Relaxed point defects in BaZrSc2S6 (C2/m)

Each is one defect in a periodic cell, named by the atoms that it adds and removes. Nearby atoms may have rearranged, and its site needn't be the most stable one. Unless it was free, the lattice is the bulk crystal's, which may come from another functional.

One S vacancy (Ba6S35Sc12Zr6, net moment 1.3 μB), relaxed in r2SCAN+rVV10:
59
Lattice="0 11.1123 0 -9.6275 -5.5561 -0.021 -4.2509 -11.1123 14.8392" pbc="T T T"
Sc -6.435 -1.85 0.001
Zr -9.628 0 0.018
Zr -3.232 0 0.011
Sc -6.435 1.85 0.001
Sc -3.212 3.685 0.045
Sc -3.212 7.428 0.045
S -5.419 -3.745 1.447
S -8.593 -1.891 1.435
S -8.593 1.891 1.435
S -5.419 3.745 1.447
S -2.11 -1.837 1.454
S -5.341 0 1.451
S -2.11 1.837 1.454
S -2.132 5.556 1.458
Ba -10.694 -5.556 3.731
Ba -7.496 0 3.704
Ba -4.25 5.556 3.725
S -9.594 -7.406 5.959
S -6.419 -5.556 5.962
S -9.594 -3.707 5.959
S -3.171 -3.706 5.979
S -6.389 -1.847 5.965
S -9.626 0 5.967
S -3.198 0 5.969
S -6.389 1.847 5.965
S -3.171 3.706 5.979
Sc -11.744 -7.41 7.401
Zr -8.537 -5.556 7.406
Sc -11.744 -3.703 7.401
Sc -5.327 -3.703 7.401
Sc -8.536 -1.849 7.407
Zr -11.741 0 7.403
Zr -5.333 0 7.405
Sc -8.536 1.849 7.407
Sc -5.327 3.703 7.401
S -10.684 -9.263 8.844
S -7.476 -7.406 8.84
S -10.658 -5.556 8.84
S -4.241 -5.556 8.843
S -7.476 -3.707 8.84
S -10.684 -1.849 8.844
S -4.27 -1.848 8.846
S -7.446 0 8.848
S -4.27 1.848 8.846
Ba -9.602 -11.112 11.126
Ba -6.372 -5.556 11.075
Ba -3.196 0 11.113
S -11.772 -11.112 13.401
S -8.526 -9.257 13.419
S -11.753 -7.386 13.416
S -5.35 -7.375 13.389
S -8.515 -5.556 13.366
S -11.753 -3.726 13.416
S -5.35 -3.737 13.389
S -8.526 -1.855 13.419
S -5.329 0 13.419
Sc -4.313 -9.179 14.743
Zr -10.538 -5.556 14.724
Sc -4.313 -1.934 14.743
